Relaxed structures: In0.0625Al0.0625Ga0.875Sb/Al0.4375Ga0.5625Sb on GaSb(110)

Each layer is strained to the substrate's lattice, and an alloy is one quasirandom cell.

A superlattice of the two layers (Al16Ga46In2Sb64), relaxed in r2SCAN:
128
Lattice="8.6394 0 0 0 12.218 0 0 0 34.8147" pbc="T T T"
Al 0.003 0.019 1.094
Ga 4.32 0.016 1.096
Sb 2.16 4.579 1.061
Sb 6.48 4.577 1.098
Ga 4.321 6.105 1.084
Ga 8.638 6.106 1.088
Sb 2.168 10.697 1.11
Sb 6.473 10.703 1.078
Ga 2.163 3.064 3.224
Sb 4.327 7.644 3.24
Sb 8.632 7.649 3.239
Ga 6.476 9.167 3.224
Sb -0.001 1.538 3.278
Sb 4.322 1.529 3.27
Ga 6.477 3.064 3.274
Ga 2.163 9.165 3.271
Sb 2.161 4.667 5.313
Sb 6.476 4.587 5.439
Ga 4.337 6.143 5.412
Ga 8.62 6.143 5.412
Sb 6.48 10.648 5.407
Sb 2.16 10.682 5.442
Ga 4.336 12.189 5.417
Ga 8.623 12.191 5.415
Sb 4.403 1.442 7.606
Sb 8.548 1.449 7.598
In 2.159 3.064 7.581
Ga 6.473 3.059 7.608
Sb 0.002 7.631 7.609
Sb 4.319 7.628 7.608
Ga 2.163 9.162 7.615
Ga 6.477 9.156 7.604
Sb 6.48 4.575 9.788
Ga 4.336 6.131 9.802
Ga 8.623 6.133 9.798
Sb 2.166 10.679 9.79
Sb 6.473 10.656 9.795
Ga 4.333 12.194 9.802
Al 8.626 12.202 9.805
Sb 2.159 4.648 9.863
Sb 0.001 1.534 11.975
Sb 4.321 1.524 11.959
Ga 2.164 3.064 11.967
Ga 6.478 3.062 11.968
Sb 4.333 7.649 11.967
Sb 8.626 7.655 11.958
Ga 2.164 9.164 11.964
Ga 6.476 9.164 11.963
Sb 6.478 4.581 14.14
Sb 2.161 4.653 14.065
Ga 4.336 6.133 14.129
Ga 8.624 6.134 14.118
Sb 2.161 10.686 14.136
Sb 6.478 10.665 14.125
Ga 4.332 12.198 14.115
Ga 8.627 12.199 14.125
Sb 4.407 1.444 16.309
Sb 8.549 1.449 16.317
In 2.16 3.062 16.339
Ga 6.474 3.059 16.313
Sb 0.001 7.631 16.306
Sb 4.32 7.625 16.322
Ga 2.162 9.16 16.304
Ga 6.478 9.154 16.307
Sb 6.473 4.566 18.499
Ga 4.342 6.134 18.523
Al 8.621 6.137 18.519
Sb 6.48 10.626 18.516
Sb 2.16 10.67 18.486
Al 4.342 12.185 18.511
Al 8.617 12.186 18.515
Sb 2.168 4.655 18.617
Sb 4.328 1.518 20.685
Sb 8.63 1.523 20.684
Al 2.163 3.058 20.731
Ga 6.476 3.058 20.686
Sb 4.326 7.626 20.713
Sb 8.634 7.63 20.719
Al 2.161 9.164 20.685
Al 6.479 9.16 20.728
Ga 4.322 0.022 22.869
Ga 8.638 0.023 22.869
Sb 2.161 4.581 22.905
Sb 6.48 4.572 22.861
Ga 4.324 6.099 22.877
Ga 8.637 6.098 22.878
Sb 2.162 10.711 22.854
Sb 6.478 10.712 22.886
Sb 0.002 1.54 25.037
Sb 4.319 1.536 25.037
Ga 6.477 3.06 25.033
Sb 4.328 7.628 25.039
Sb 8.63 7.635 25.032
Al 2.161 9.171 25.026
Ga 6.476 9.165 25.033
Ga 2.164 3.063 25.057
Al 4.326 0.004 27.216
Al 8.634 0.005 27.212
Sb 2.166 4.581 27.217
Sb 6.473 4.567 27.215
Ga 4.325 6.106 27.212
Al 8.635 6.112 27.217
Sb 2.16 10.685 27.214
Sb 6.48 10.674 27.208
Sb 4.329 1.523 29.405
Sb 8.63 1.527 29.397
Al 2.162 3.06 29.398
Ga 6.476 3.059 29.397
Sb 0 7.624 29.408
Sb 4.32 7.618 29.393
Al 2.161 9.165 29.399
Al 6.479 9.161 29.398
Ga 4.325 0.013 31.581
Ga 8.634 0.014 31.571
Sb 2.162 4.593 31.568
Sb 6.479 4.579 31.566
Ga 4.325 6.109 31.568
Ga 8.635 6.109 31.581
Sb 2.161 10.708 31.569
Sb 6.479 10.696 31.575
Sb 0.002 1.543 33.727
Sb 4.319 1.536 33.741
Ga 2.162 3.065 33.718
Ga 6.478 3.064 33.736
Sb 4.328 7.631 33.733
Sb 8.63 7.636 33.742
Al 2.163 9.172 33.744
Ga 6.475 9.168 33.737
